Relaxed surfaces of SiSe2 (P-3m1)

Miller indices refer to the conventional cell with roughly a = 3.5 Å, c = 6.0 Å. A slab's termination, or an adsorbate's site, needn't be the most stable one. Unless it was free, the lattice is the bulk crystal's, which may come from another functional.

A (0001) slab (6 Se and 3 Si atoms), relaxed in r2SCAN+rVV10:
9
Lattice="3.4837 0 0 -1.7419 3.017 0 0 0 29.121" pbc="T T F"
Se 1.742 1.006 6.95
Si 0 0 8.37
Se 0 2.011 9.792
Se 1.742 1.006 13.139
Si 0 0 14.561
Se 0 2.011 15.982
Se 1.742 1.006 19.329
Si 0 0 20.751
Se 0 2.011 22.171
